Relaxed crystal structures

Lu2ReRu3 (P63/mmc), relaxed in r2SCAN:
{"group": "P6_3/mmc", "cell": {"a": 5.384, "c": 8.237}, "sites": [["Lu", "4f", "1/3", "2/3", 0.0625], ["Re", "2a", 0, 0, 0], ["Ru", "6h", 0.8276, 0.6552, 0.25]]}

Lu2ReAl3 (P63/mmc), relaxed in r2SCAN:
{"group": "P6_3/mmc", "cell": {"a": 5.396, "c": 8.833}, "sites": [["Lu", "4f", "1/3", "2/3", 0.0506], ["Re", "2a", 0, 0, 0], ["Al", "6h", 0.8374, 0.6748, 0.25]]}

Lu2OsAl3 (P63/mmc), relaxed in r2SCAN:
{"group": "P6_3/mmc", "cell": {"a": 5.378, "c": 8.711}, "sites": [["Lu", "4f", "1/3", "2/3", 0.0548], ["Os", "2a", 0, 0, 0], ["Al", "6h", 0.8369, 0.6738, 0.25]]}

Lu2RuAl3 (P63/mmc), relaxed in r2SCAN:
{"group": "P6_3/mmc", "cell": {"a": 5.391, "c": 8.693}, "sites": [["Lu", "4f", "1/3", "2/3", 0.0558], ["Ru", "2a", 0, 0, 0], ["Al", "6h", 0.8368, 0.6736, 0.25]]}

LuNi2Al3 (P6/mmm), relaxed in r2SCAN:
{"group": "P6/mmm", "cell": {"a": 5.166, "c": 3.949}, "sites": [["Lu", "1a", 0, 0, 0], ["Ni", "2c", "1/3", "2/3", 0], ["Al", "3g", 0.5, 0, 0.5]]}

Lu2Re3Al (P63/mmc), relaxed in r2SCAN:
{"group": "P6_3/mmc", "cell": {"a": 5.295, "c": 8.85}, "sites": [["Lu", "4f", "1/3", "2/3", 0.0667], ["Al", "2a", 0, 0, 0], ["Re", "6h", 0.8292, 0.6584, 0.25]]}

Lu2ReSi3 (P63/mmc), relaxed in r2SCAN:
{"group": "P6_3/mmc", "cell": {"a": 5.267, "c": 8.273}, "sites": [["Lu", "4f", "1/3", "2/3", 0.057], ["Re", "2a", 0, 0, 0], ["Si", "6h", 0.8319, 0.6638, 0.25]]}

Lu2VSi3 (P63/mmc), relaxed in r2SCAN:
{"group": "P6_3/mmc", "cell": {"a": 5.378, "c": 8.159}, "sites": [["Lu", "4f", "1/3", "2/3", 0.0524], ["V", "2a", 0, 0, 0], ["Si", "6h", 0.8303, 0.6606, 0.25]]}

Lu2OsAl3 (R-3m), relaxed in r2SCAN:
{"group": "R-3m", "cell": {"a": 5.364, "c": 13.095}, "sites": [["Lu", "6c", 0, 0, 0.3722], ["Os", "3a", 0, 0, 0], ["Al", "9d", 0.5, 0, 0.5]]}

Lu2OsAl3 (P63/mmc), relaxed in r2SCAN:
{"group": "P6_3/mmc", "cell": {"a": 8.902, "c": 6.788}, "sites": [["Lu", "2b", 0, 0, 0.25], ["Lu", "6h", 0.5323, 0.0646, 0.25], ["Os", "4f", "1/3", "2/3", 0.0719], ["Al", "12k", 0.1691, 0.3382, 1.0459]]}
